Relaxed structures from a DFT study of these cases:
- MoOCl4 adsorbed on a full inhibitor layer of 3-hexyne (bound by hexyne → C6H9* + ½ H2; 3.4 per nm²) on bare W(110)
- the reaction MoOCl4 → MoOCl3* + Cl* at a full inhibitor layer of 3-hexyne (bound by hexyne → C6H9* + ½ H2; 3.4 per nm²) on bare W(110)
- MoOCl4 adsorbed on a full inhibitor layer of 3-hexyne (bound by hexyne → C6H9* + ½ H2; 3.4 per nm²), less one molecule per cell, on bare W(110)
- the reaction MoOCl4 → MoOCl3* + Cl* at a full inhibitor layer of 3-hexyne (bound by hexyne → C6H9* + ½ H2; 3.4 per nm²), less one molecule per cell, on bare W(110)

They can include metastable forms and reference structures, such as a clean host or a free molecule. Learned potentials proposed many of the starting structures, and made any amorphous part.

A slab (C30Cl4H45MoOW84, net moment 1.5 μB), relaxed in r2SCAN+rVV10 with the first 42 atoms held:
165
Lattice="12.9382 0 0 -5.9863 11.47 0 0 0 27.5" pbc="T T F"
W 3.862 0.273 6
W 11.586 0.819 6
W 6.373 1.365 6
W 1.159 1.912 6
W 8.883 2.458 6
W 3.669 3.004 6
W -1.545 3.55 6
W 6.179 4.096 6
W 0.965 4.643 6
W 8.69 5.189 6
W 3.476 5.735 6
W -1.738 6.281 6
W 5.986 6.827 6
W 0.772 7.374 6
W 8.497 7.92 6
W 3.283 8.466 6
W -1.931 9.012 6
W 5.793 9.558 6
W 0.579 10.104 6
W -4.635 10.651 6
W 3.09 11.197 6
W 0 0 8.235
W 7.724 0.546 8.235
W 2.51 1.092 8.235
W 10.235 1.639 8.235
W 5.021 2.185 8.235
W -0.193 2.731 8.235
W 7.531 3.277 8.235
W 2.317 3.823 8.235
W 10.042 4.37 8.235
W 4.828 4.916 8.235
W -0.386 5.462 8.235
W 7.338 6.008 8.235
W 2.124 6.554 8.235
W -3.09 7.101 8.235
W 4.635 7.647 8.235
W -0.579 8.193 8.235
W 7.145 8.739 8.235
W 1.931 9.285 8.235
W -3.283 9.832 8.235
W 4.441 10.378 8.235
W -0.772 10.924 8.235
W 8.89 2.433 10.448
W -1.739 6.301 10.442
W 8.517 7.917 10.441
W -4.637 10.649 10.43
W 3.852 0.29 10.475
W 11.559 0.8 10.484
W 6.359 1.367 10.487
W 1.154 1.933 10.49
W 3.674 3.01 10.493
W -1.545 3.557 10.466
W 6.167 4.088 10.491
W 0.966 4.663 10.475
W 8.69 5.176 10.464
W 3.474 5.722 10.489
W 5.993 6.822 10.486
W 0.78 7.379 10.463
W 3.303 8.468 10.518
W -1.922 9.027 10.481
W 5.808 9.559 10.456
W 0.58 10.1 10.477
W 3.07 11.183 10.481
W 2.48 1.035 12.622
W -0.232 2.746 12.645
W 7.548 3.284 12.644
W 10.037 4.371 12.581
W -0.403 5.463 12.633
W -3.093 7.072 12.624
W 7.122 8.745 12.604
W -3.298 9.845 12.636
W 0.055 0.046 12.688
W 7.747 0.512 12.665
W 10.198 1.674 12.663
W 2.35 3.852 12.73
W 4.874 4.971 12.707
W 7.355 6.015 12.656
W 2.167 6.568 12.75
W 4.658 7.65 12.693
W -0.585 8.19 12.654
W -0.762 10.974 12.735
W 5.022 2.199 12.753
W 1.879 9.263 12.764
W 4.465 10.386 12.76
C -1.601 9.546 14.099
C 6.227 10.164 14.134
C 9.409 0.402 14.245
C 0.496 4.06 14.176
C 6.597 4.709 14.241
C 1.202 5.294 14.165
C -2.36 8.351 14.178
C 5.553 8.916 14.241
C 2.84 10.571 14.221
C 6.242 3.316 14.331
Cl 3.03 2.358 14.577
C -0.924 10.492 14.946
C 6.887 11.174 14.923
C 1.865 6.237 15.017
H 7.702 6.409 14.964
H 2.957 8.667 15.134
C 2.334 9.551 15.084
H 6.08 1.421 15.215
H 0.054 10.12 15.185
H -4.125 10.254 15.208
H 10.673 1.799 15.267
H -0.212 2.348 15.274
C 5.84 2.471 15.345
C 7.407 5.403 15.341
H -3.085 6.692 15.326
H 12.208 0.401 15.418
H 8.357 4.866 15.432
H 1.245 7.059 15.365
C 9.887 1.07 15.524
C 0.084 3.388 15.476
H -1.895 4.263 15.507
H 3.713 5.257 15.542
H 4.737 7.43 15.546
C -2.708 7.707 15.514
C 5.444 8.262 15.607
H 3.666 0.438 15.843
H 8.405 2.622 15.756
H 6.418 7.8 15.774
C -4.857 10.842 15.769
C 2.869 5.754 16.032
H -0.681 7.144 15.977
H -3.54 8.26 15.966
H 1.618 0.283 16.11
H 10.378 0.318 16.147
H 0.958 3.309 16.132
C -1.609 11.139 16.119
C -1.042 4.126 16.183
C 8.843 1.814 16.341
C 1.689 9.83 16.424
H -0.702 5.107 16.51
C -1.531 7.617 16.474
H 1.181 10.791 16.473
C 5.211 2.852 16.637
H 4.86 3.879 16.649
H 3.252 6.584 16.63
H 4.276 9.797 16.598
H 8.037 1.156 16.667
H 2.421 5.041 16.736
C 6.823 5.582 16.744
H 5.772 5.865 16.737
H 0.981 9.051 16.713
H -5.126 10.273 16.67
H -2.168 10.408 16.714
H 5.112 0.118 16.789
H -1.217 8.602 16.812
C 5.125 9.153 16.799
H 4.381 2.2 16.903
H -1.37 3.571 17.062
H 5.964 9.793 17.064
H 9.317 2.236 17.23
H 2.461 9.847 17.202
H 6.927 4.661 17.312
H 7.38 6.358 17.275
H 5.951 2.733 17.44
H -1.789 7.02 17.35
H 4.886 8.54 17.672
O 2.42 1.645 17.944
Cl 12.145 1.121 18.325
Mo 1.219 1.969 19.078
Cl 0.766 4.217 19.223
Cl 1.496 1.047 21.142

A slab (C24Cl4H36MoOW84), relaxed in r2SCAN+rVV10 with the first 42 atoms held:
150
Lattice="12.9382 0 0 -5.9863 11.47 0 0 0 25" pbc="T T F"
W 3.862 0.273 6
W 11.586 0.819 6
W 6.373 1.365 6
W 1.159 1.912 6
W 8.883 2.458 6
W 3.669 3.004 6
W -1.545 3.55 6
W 6.179 4.096 6
W 0.965 4.643 6
W 8.69 5.189 6
W 3.476 5.735 6
W -1.738 6.281 6
W 5.986 6.827 6
W 0.772 7.374 6
W 8.497 7.92 6
W 3.283 8.466 6
W -1.931 9.012 6
W 5.793 9.558 6
W 0.579 10.104 6
W -4.635 10.651 6
W 3.09 11.197 6
W 0 0 8.235
W 7.724 0.546 8.235
W 2.51 1.092 8.235
W 10.235 1.639 8.235
W 5.021 2.185 8.235
W -0.193 2.731 8.235
W 7.531 3.277 8.235
W 2.317 3.823 8.235
W 10.042 4.37 8.235
W 4.828 4.916 8.235
W -0.386 5.462 8.235
W 7.338 6.008 8.235
W 2.124 6.554 8.235
W -3.09 7.101 8.235
W 4.635 7.647 8.235
W -0.579 8.193 8.235
W 7.145 8.739 8.235
W 1.931 9.285 8.235
W -3.283 9.832 8.235
W 4.441 10.378 8.235
W -0.772 10.924 8.235
W 6.37 1.368 10.441
W 8.883 2.437 10.447
W 3.677 3.029 10.438
W -1.712 6.275 10.436
W -4.642 10.652 10.445
W 3.863 0.292 10.475
W 11.563 0.801 10.48
W 1.161 1.921 10.482
W -1.527 3.555 10.47
W 6.171 4.091 10.477
W 0.984 4.66 10.494
W 8.685 5.173 10.466
W 3.477 5.744 10.468
W 5.993 6.844 10.505
W 0.77 7.377 10.512
W 8.514 7.93 10.459
W 3.302 8.472 10.516
W -1.93 9.001 10.486
W 5.807 9.57 10.47
W 0.568 10.092 10.479
W 3.068 11.183 10.472
W 7.697 0.521 12.622
W 2.532 1.161 12.628
W 10.215 1.674 12.635
W 9.999 4.273 12.6
W -3.077 7.032 12.606
W -3.291 9.893 12.643
W -0.75 10.987 12.642
W 0.051 0.052 12.684
W 5.012 2.192 12.684
W -0.192 2.736 12.657
W 7.528 3.296 12.663
W 2.321 3.826 12.657
W 4.845 4.938 12.677
W -0.439 5.481 12.73
W 7.304 5.949 12.677
W 4.67 7.676 12.7
W 7.192 8.758 12.728
W 2.169 6.588 12.757
W -0.617 8.226 12.77
W 1.878 9.276 12.769
W 4.47 10.371 12.754
O 8.228 7.309 13.964
C 9.375 0.457 14.203
C 5.811 3.493 14.18
C 0.636 3.993 14.209
C 1.304 5.249 14.156
C 6.172 10.24 14.189
C 2.786 10.64 14.166
C 6.603 4.673 14.318
C 5.53 8.97 14.282
Cl -2.257 5.368 14.649
Mo -3.11 8.463 14.685
Cl -2.261 10.892 14.728
C 5.183 2.406 14.92
C 6.71 11.358 14.928
C 1.93 6.241 14.998
C 2.186 9.65 15.014
H 11.935 0.615 15.17
Cl -0.837 8.104 15.234
H 5.887 1.691 15.342
H 10.472 1.936 15.317
H 3.28 3.314 15.322
H 2.843 8.83 15.283
H -0.316 2.48 15.418
H 8.086 2.587 15.431
H 1.249 6.992 15.38
C 9.701 1.171 15.511
H 4.696 7.449 15.528
C 0.363 3.328 15.562
H 3.859 5.423 15.555
C 5.391 8.286 15.628
H 8.185 4.759 15.719
C 7.147 5.108 15.68
H 7.237 6.191 15.702
C 3.981 2.631 15.802
H 6.368 7.838 15.834
H 0.478 10.727 15.816
H 1.314 2.874 15.851
H -4.557 10.408 15.922
H 1.434 0.702 16
H 3.46 1.69 15.988
C 2.963 5.841 16.019
C -5.188 11.286 16.007
C 8.521 1.886 16.147
H 10.147 0.455 16.21
C 1.3 10.088 16.15
H 7.741 1.194 16.456
H 0.199 5.233 16.62
H 3.254 6.702 16.624
C -0.143 4.203 16.713
H 2.573 5.087 16.713
H 0.875 9.239 16.681
H 4.112 9.725 16.667
H 4.247 3.054 16.777
H -1.23 4.22 16.768
C 5.023 9.151 16.829
C 6.424 4.645 16.935
Cl -4.038 8.138 16.879
H 1.889 10.65 16.885
H 8.847 2.454 17.021
H 6.406 3.559 17.022
H 5.397 5.007 16.97
H -5.656 11.234 16.996
H 5.832 9.838 17.067
H 0.23 3.807 17.661
H 4.87 8.512 17.702
H 6.947 5.047 17.806

A slab (C24Cl4H36MoOW84), relaxed in r2SCAN+rVV10 with the first 42 atoms held:
150
Lattice="12.9382 0 0 -5.9863 11.47 0 0 0 25" pbc="T T F"
W 3.862 0.273 6
W 11.586 0.819 6
W 6.373 1.365 6
W 1.159 1.912 6
W 8.883 2.458 6
W 3.669 3.004 6
W -1.545 3.55 6
W 6.179 4.096 6
W 0.965 4.643 6
W 8.69 5.189 6
W 3.476 5.735 6
W -1.738 6.281 6
W 5.986 6.827 6
W 0.772 7.374 6
W 8.497 7.92 6
W 3.283 8.466 6
W -1.931 9.012 6
W 5.793 9.558 6
W 0.579 10.104 6
W -4.635 10.651 6
W 3.09 11.197 6
W 0 0 8.235
W 7.724 0.546 8.235
W 2.51 1.092 8.235
W 10.235 1.639 8.235
W 5.021 2.185 8.235
W -0.193 2.731 8.235
W 7.531 3.277 8.235
W 2.317 3.823 8.235
W 10.042 4.37 8.235
W 4.828 4.916 8.235
W -0.386 5.462 8.235
W 7.338 6.008 8.235
W 2.124 6.554 8.235
W -3.09 7.101 8.235
W 4.635 7.647 8.235
W -0.579 8.193 8.235
W 7.145 8.739 8.235
W 1.931 9.285 8.235
W -3.283 9.832 8.235
W 4.441 10.378 8.235
W -0.772 10.924 8.235
W 6.368 1.375 10.442
W 3.67 3.025 10.446
W -1.739 6.293 10.448
W -4.638 10.633 10.445
W 3.861 0.276 10.48
W 11.562 0.802 10.485
W 1.161 1.91 10.483
W 8.885 2.441 10.453
W -1.536 3.556 10.471
W 6.176 4.09 10.483
W 0.976 4.655 10.487
W 8.701 5.197 10.489
W 3.476 5.739 10.465
W 5.991 6.826 10.496
W 0.772 7.372 10.482
W 8.511 7.909 10.452
W 3.304 8.469 10.507
W -1.945 8.989 10.498
W 5.807 9.56 10.466
W 0.563 10.107 10.47
W 3.073 11.187 10.473
W 7.715 0.513 12.626
W 2.511 1.098 12.613
W 10.04 4.351 12.589
W -0.411 5.482 12.648
W 7.155 8.748 12.639
W -3.307 9.798 12.614
W -0.744 10.971 12.637
W 0.039 0.045 12.69
W 10.21 1.674 12.652
W 4.998 2.146 12.694
W -0.199 2.736 12.665
W 7.543 3.273 12.652
W 2.329 3.813 12.671
W 4.831 4.919 12.677
W 7.338 5.987 12.663
W 2.186 6.577 12.749
W 4.661 7.663 12.696
W -0.604 8.177 12.654
W 1.882 9.263 12.741
W -3.116 7.013 12.824
W 4.451 10.385 12.755
C 1.195 5.286 14.143
C 9.381 0.419 14.216
C 5.794 3.482 14.162
C 0.59 4.003 14.192
C 6.595 4.662 14.225
C 6.257 10.161 14.168
C 2.764 10.613 14.173
C 5.518 8.95 14.258
Cl -1.648 9.647 14.522
O -3.076 6.832 14.814
C 5.231 2.379 14.927
C 6.828 11.262 14.914
C 1.8 6.27 14.998
C 2.112 9.618 14.978
H 5.98 1.711 15.345
H 10.474 1.918 15.297
H -0.226 2.374 15.329
H 3.229 3.08 15.341
H 1.122 7.065 15.303
H 2.742 8.792 15.289
H 12.069 0.449 15.35
H 7.362 6.288 15.385
H -4.212 10.364 15.425
C 9.73 1.131 15.514
H 8.051 2.479 15.519
C 0.207 3.366 15.515
C 7.142 5.22 15.534
H 4.451 7.548 15.468
C 5.252 8.285 15.595
H -1.68 4.377 15.732
H 8.115 4.731 15.694
H 3.562 5.243 15.682
H 0.507 10.868 15.705
H 1.642 0.617 15.813
C 4.021 2.501 15.82
H 6.145 7.708 15.838
C -4.888 11.138 15.787
H 3.627 1.504 16.031
C 1.115 10.02 16.027
H 1.12 3.18 16.092
C 2.733 5.823 16.089
H 10.223 0.425 16.189
C 8.547 1.789 16.207
C -0.762 4.21 16.321
H 0.445 9.199 16.28
H 7.816 1.053 16.536
H -0.324 5.178 16.57
H 5.276 5.433 16.614
Mo -3.05 6.625 16.586
H 3.136 6.67 16.646
H 4.071 9.812 16.614
H 4.252 2.976 16.782
C 6.278 5.04 16.771
H 2.215 5.19 16.822
C 4.958 9.201 16.777
H -5.15 10.883 16.821
H 6.2 3.984 17.029
H 5.805 9.859 16.97
H 1.63 10.307 16.953
H 8.883 2.36 17.074
H -1.05 3.714 17.247
Cl 8.354 8.149 17.284
Cl -1.181 7.628 17.387
H 6.722 5.566 17.616
H 4.796 8.599 17.674
Cl 9.478 4.968 18.117

A slab (C24Cl4H36MoOW84), relaxed in r2SCAN+rVV10 with the first 42 atoms held:
150
Lattice="12.9382 0 0 -5.9863 11.47 0 0 0 25" pbc="T T F"
W 3.862 0.273 6
W 11.586 0.819 6
W 6.373 1.365 6
W 1.159 1.912 6
W 8.883 2.458 6
W 3.669 3.004 6
W -1.545 3.55 6
W 6.179 4.096 6
W 0.965 4.643 6
W 8.69 5.189 6
W 3.476 5.735 6
W -1.738 6.281 6
W 5.986 6.827 6
W 0.772 7.374 6
W 8.497 7.92 6
W 3.283 8.466 6
W -1.931 9.012 6
W 5.793 9.558 6
W 0.579 10.104 6
W -4.635 10.651 6
W 3.09 11.197 6
W 0 0 8.235
W 7.724 0.546 8.235
W 2.51 1.092 8.235
W 10.235 1.639 8.235
W 5.021 2.185 8.235
W -0.193 2.731 8.235
W 7.531 3.277 8.235
W 2.317 3.823 8.235
W 10.042 4.37 8.235
W 4.828 4.916 8.235
W -0.386 5.462 8.235
W 7.338 6.008 8.235
W 2.124 6.554 8.235
W -3.09 7.101 8.235
W 4.635 7.647 8.235
W -0.579 8.193 8.235
W 7.145 8.739 8.235
W 1.931 9.285 8.235
W -3.283 9.832 8.235
W 4.441 10.378 8.235
W -0.772 10.924 8.235
W 6.361 1.368 10.448
W 3.672 3.026 10.445
W -1.745 6.286 10.446
W 3.864 0.287 10.48
W 11.561 0.797 10.488
W 1.159 1.912 10.489
W 8.883 2.437 10.457
W -1.54 3.553 10.47
W 6.176 4.091 10.49
W 0.973 4.657 10.495
W 8.69 5.182 10.475
W 3.48 5.737 10.466
W 5.995 6.826 10.501
W 0.775 7.375 10.482
W 8.511 7.915 10.455
W 3.309 8.468 10.505
W -1.931 9.015 10.471
W 5.81 9.56 10.473
W 0.57 10.109 10.46
W -4.634 10.636 10.455
W 3.072 11.186 10.47
W 7.69 0.516 12.629
W 2.511 1.118 12.61
W 10.025 4.364 12.602
W -3.074 7.059 12.623
W -0.558 8.21 12.613
W -3.311 9.82 12.616
W 0.032 0.051 12.708
W 10.192 1.677 12.651
W 4.998 2.161 12.7
W -0.219 2.737 12.675
W 7.541 3.27 12.655
W 2.336 3.812 12.677
W 4.848 4.924 12.679
W -0.413 5.438 12.67
W 7.373 5.998 12.686
W 2.186 6.569 12.748
W 4.673 7.66 12.703
W 7.147 8.766 12.656
W 1.873 9.261 12.74
W -0.779 10.932 12.657
W 4.432 10.38 12.757
C 1.262 5.239 14.139
C 9.36 0.418 14.223
C 5.816 3.488 14.171
C 0.584 3.993 14.21
C 6.623 4.663 14.235
C 6.168 10.205 14.169
C 2.717 10.627 14.171
C 5.52 8.944 14.271
Cl -1.551 7.264 14.76
Cl -2.184 10.541 14.81
C 5.193 2.414 14.933
C 6.714 11.3 14.938
C 1.82 6.27 14.982
C 2.086 9.596 14.956
H 11.948 0.533 15.27
H 3.238 3.25 15.309
H 1.09 7.008 15.309
H 2.743 8.798 15.285
H 5.895 1.707 15.368
H 10.405 1.909 15.372
H -0.191 2.355 15.357
H 7.569 6.241 15.36
C 9.676 1.102 15.547
C 0.198 3.364 15.542
C 7.255 5.196 15.52
H 4.674 7.423 15.513
H 7.958 2.403 15.562
C 5.356 8.272 15.625
H 0.4 10.766 15.621
H -1.735 4.314 15.744
H 8.197 4.653 15.655
H 3.662 5.386 15.684
H -4.588 10.192 15.739
C 3.984 2.627 15.81
H 6.331 7.834 15.859
C 1.003 9.917 15.943
H 1.555 0.467 15.976
H 3.524 1.665 16.048
C -5.136 11.102 15.953
H 1.111 3.215 16.129
C 2.785 5.902 16.077
H 0.354 9.044 16.079
H 10.165 0.38 16.209
C 8.462 1.707 16.236
C -0.82 4.174 16.33
H 7.747 0.941 16.533
H -0.437 5.162 16.588
H 3.11 6.789 16.624
Mo -2.196 8.794 16.606
H 3.983 9.649 16.625
H 5.461 5.585 16.695
H 4.236 3.108 16.763
C 6.424 5.087 16.79
H 2.312 5.24 16.814
O -3.761 8.286 16.801
C 4.93 9.143 16.802
H 1.403 10.14 16.94
H 6.242 4.04 17.035
H 5.685 9.896 17.02
H -5.544 11.004 16.965
H 8.767 2.255 17.13
H -1.082 3.662 17.258
H 6.963 5.545 17.621
H 4.817 8.521 17.693
Cl -0.857 7.509 18.002
Cl -1.851 10.633 17.994

A slab (C24Cl4H36MoOW84), relaxed in r2SCAN+rVV10 with the first 42 atoms held:
150
Lattice="12.9382 0 0 -5.9863 11.47 0 0 0 25" pbc="T T F"
W 3.862 0.273 6
W 11.586 0.819 6
W 6.373 1.365 6
W 1.159 1.912 6
W 8.883 2.458 6
W 3.669 3.004 6
W -1.545 3.55 6
W 6.179 4.096 6
W 0.965 4.643 6
W 8.69 5.189 6
W 3.476 5.735 6
W -1.738 6.281 6
W 5.986 6.827 6
W 0.772 7.374 6
W 8.497 7.92 6
W 3.283 8.466 6
W -1.931 9.012 6
W 5.793 9.558 6
W 0.579 10.104 6
W -4.635 10.651 6
W 3.09 11.197 6
W 0 0 8.235
W 7.724 0.546 8.235
W 2.51 1.092 8.235
W 10.235 1.639 8.235
W 5.021 2.185 8.235
W -0.193 2.731 8.235
W 7.531 3.277 8.235
W 2.317 3.823 8.235
W 10.042 4.37 8.235
W 4.828 4.916 8.235
W -0.386 5.462 8.235
W 7.338 6.008 8.235
W 2.124 6.554 8.235
W -3.09 7.101 8.235
W 4.635 7.647 8.235
W -0.579 8.193 8.235
W 7.145 8.739 8.235
W 1.931 9.285 8.235
W -3.283 9.832 8.235
W 4.441 10.378 8.235
W -0.772 10.924 8.235
W 6.363 1.367 10.446
W 3.672 3.026 10.442
W -1.745 6.284 10.445
W 8.508 7.915 10.448
W 3.863 0.286 10.479
W 11.563 0.798 10.489
W 1.159 1.912 10.492
W 8.883 2.436 10.457
W -1.54 3.553 10.473
W 6.174 4.091 10.488
W 0.972 4.657 10.499
W 8.688 5.179 10.474
W 3.479 5.738 10.465
W 5.994 6.826 10.5
W 0.772 7.377 10.489
W 3.309 8.469 10.509
W -1.933 9.015 10.473
W 5.809 9.561 10.475
W 0.573 10.109 10.458
W -4.635 10.637 10.456
W 3.075 11.186 10.473
W 7.693 0.514 12.628
W 2.511 1.116 12.611
W 10.016 4.354 12.6
W -3.091 7.054 12.613
W -0.557 8.203 12.61
W -3.304 9.818 12.616
W 0.036 0.052 12.715
W 10.199 1.673 12.656
W 4.996 2.159 12.694
W -0.224 2.744 12.682
W 7.539 3.266 12.652
W 2.332 3.814 12.675
W 4.848 4.923 12.676
W -0.417 5.445 12.684
W 7.368 5.993 12.683
W 4.673 7.662 12.706
W 7.152 8.765 12.65
W 1.876 9.262 12.745
W -0.775 10.937 12.658
W 2.19 6.567 12.752
W 4.44 10.381 12.764
C 1.277 5.228 14.136
C 9.369 0.42 14.227
C 5.811 3.48 14.166
C 0.583 3.989 14.222
C 6.618 4.655 14.229
C 6.185 10.195 14.172
C 2.714 10.635 14.171
C 5.532 8.938 14.271
Cl -1.612 7.166 14.698
Cl -2.087 10.471 14.778
C 5.195 2.402 14.928
C 1.824 6.268 14.98
C 2.082 9.611 14.969
C 6.769 11.263 14.951
H 12.027 0.507 15.317
H 3.246 3.24 15.323
H 7.58 6.231 15.345
H 1.085 6.996 15.309
H 2.73 8.819 15.327
H 5.905 1.7 15.36
H 10.432 1.902 15.367
H -0.21 2.383 15.403
C 9.703 1.097 15.549
C 7.257 5.189 15.508
H 4.694 7.414 15.516
H 7.974 2.387 15.594
C 0.214 3.382 15.569
H 8.198 4.645 15.644
C 5.376 8.264 15.625
H 3.663 5.385 15.687
H -4.521 10.099 15.696
H 0.493 10.903 15.678
C 3.989 2.605 15.81
H -1.694 4.375 15.827
H 0.202 9.151 15.753
H 6.354 7.827 15.854
C 0.97 9.954 15.918
C -5.06 11.013 15.935
H 1.643 0.367 15.964
H 3.524 1.64 16.03
H 1.138 3.211 16.133
C 2.787 5.905 16.078
H 10.2 0.369 16.199
C 8.503 1.703 16.262
C -0.76 4.225 16.38
H 7.801 0.937 16.593
H -0.346 5.207 16.611
H 3.115 6.793 16.62
H 4.006 9.638 16.635
H 5.469 5.591 16.689
Mo -1.496 8.624 16.731
H 4.246 3.067 16.772
C 6.432 5.09 16.782
H 2.314 5.247 16.819
C 4.956 9.133 16.806
H 6.247 4.045 17.034
H 1.278 9.949 16.966
H 5.711 9.888 17.018
H -5.449 10.898 16.953
H 8.828 2.266 17.14
Cl -3.666 7.884 17.131
H -0.999 3.73 17.324
O -0.473 7.595 17.534
H 6.978 5.551 17.607
H 4.853 8.51 17.697
Cl -1.748 10.524 18.046

A slab (C24Cl4H36MoOW84, net moment 0.8 μB), relaxed in r2SCAN+rVV10 with the first 42 atoms held:
150
Lattice="12.9382 0 0 -5.9863 11.47 0 0 0 25" pbc="T T F"
W 3.862 0.273 6
W 11.586 0.819 6
W 6.373 1.365 6
W 1.159 1.912 6
W 8.883 2.458 6
W 3.669 3.004 6
W -1.545 3.55 6
W 6.179 4.096 6
W 0.965 4.643 6
W 8.69 5.189 6
W 3.476 5.735 6
W -1.738 6.281 6
W 5.986 6.827 6
W 0.772 7.374 6
W 8.497 7.92 6
W 3.283 8.466 6
W -1.931 9.012 6
W 5.793 9.558 6
W 0.579 10.104 6
W -4.635 10.651 6
W 3.09 11.197 6
W 0 0 8.235
W 7.724 0.546 8.235
W 2.51 1.092 8.235
W 10.235 1.639 8.235
W 5.021 2.185 8.235
W -0.193 2.731 8.235
W 7.531 3.277 8.235
W 2.317 3.823 8.235
W 10.042 4.37 8.235
W 4.828 4.916 8.235
W -0.386 5.462 8.235
W 7.338 6.008 8.235
W 2.124 6.554 8.235
W -3.09 7.101 8.235
W 4.635 7.647 8.235
W -0.579 8.193 8.235
W 7.145 8.739 8.235
W 1.931 9.285 8.235
W -3.283 9.832 8.235
W 4.441 10.378 8.235
W -0.772 10.924 8.235
W 6.361 1.368 10.449
W 3.672 3.027 10.446
W -1.745 6.286 10.447
W 3.864 0.287 10.48
W 11.562 0.797 10.489
W 1.16 1.912 10.488
W 8.883 2.438 10.457
W -1.541 3.552 10.469
W 6.177 4.091 10.491
W 0.972 4.657 10.494
W 8.69 5.182 10.477
W 3.48 5.737 10.466
W 5.995 6.827 10.501
W 0.775 7.376 10.481
W 8.511 7.914 10.456
W 3.308 8.468 10.506
W -1.931 9.014 10.472
W 5.81 9.56 10.474
W 0.569 10.11 10.46
W -4.634 10.636 10.454
W 3.072 11.186 10.471
W 7.692 0.519 12.629
W 2.509 1.117 12.61
W 10.028 4.366 12.604
W -3.075 7.061 12.629
W -0.559 8.208 12.616
W -3.308 9.822 12.614
W 0.033 0.05 12.71
W 10.193 1.678 12.652
W 4.998 2.161 12.702
W -0.216 2.735 12.675
W 7.542 3.271 12.656
W 2.335 3.813 12.676
W 4.849 4.925 12.679
W -0.409 5.435 12.66
W 7.373 5.997 12.687
W 2.184 6.57 12.749
W 4.672 7.661 12.703
W 7.145 8.763 12.656
W 1.872 9.262 12.742
W -0.777 10.929 12.657
W 4.431 10.38 12.758
C 1.254 5.245 14.14
C 9.361 0.42 14.225
C 5.815 3.488 14.172
C 0.583 3.994 14.21
C 6.623 4.663 14.236
C 6.168 10.203 14.169
C 2.715 10.63 14.17
C 5.52 8.943 14.273
Cl -1.561 7.312 14.802
Cl -2.184 10.542 14.825
C 5.192 2.415 14.935
C 6.711 11.301 14.938
C 1.817 6.272 14.983
C 2.087 9.597 14.957
H 11.945 0.531 15.275
H 3.241 3.259 15.312
H 1.091 7.014 15.31
H 2.745 8.802 15.29
H 5.895 1.71 15.372
H 10.405 1.905 15.383
H -0.205 2.364 15.36
H 7.563 6.238 15.368
C 0.197 3.368 15.543
C 7.251 5.193 15.525
H 4.679 7.422 15.52
C 9.674 1.099 15.552
H 7.96 2.405 15.566
C 5.358 8.273 15.628
H 0.406 10.774 15.619
H 8.193 4.651 15.661
H 3.661 5.389 15.68
H -4.593 10.188 15.735
C 3.982 2.629 15.81
H -1.725 4.34 15.754
H 6.335 7.838 15.862
C 1.005 9.922 15.943
H 1.556 0.464 15.972
H 3.514 1.669 16.04
C -5.137 11.101 15.952
H 1.112 3.21 16.125
C 2.784 5.902 16.076
H 0.351 9.05 16.071
H 10.158 0.373 16.214
C 8.459 1.704 16.239
C -0.807 4.192 16.335
H 7.739 0.94 16.529
H -0.409 5.176 16.582
H 3.11 6.789 16.624
H 3.98 9.643 16.631
H 5.455 5.578 16.697
Mo -2.157 8.847 16.663
H 4.235 3.103 16.767
C 6.418 5.079 16.793
H 2.315 5.236 16.812
C 4.932 9.144 16.806
O -3.723 8.35 16.894
H 1.403 10.142 16.941
H 6.235 4.031 17.034
H 5.682 9.903 17.019
H -5.544 11.005 16.966
H 8.762 2.248 17.137
H -1.068 3.688 17.268
H 6.954 5.534 17.628
H 4.827 8.523 17.699
Cl -0.836 7.532 18.028
Cl -1.783 10.697 18.003
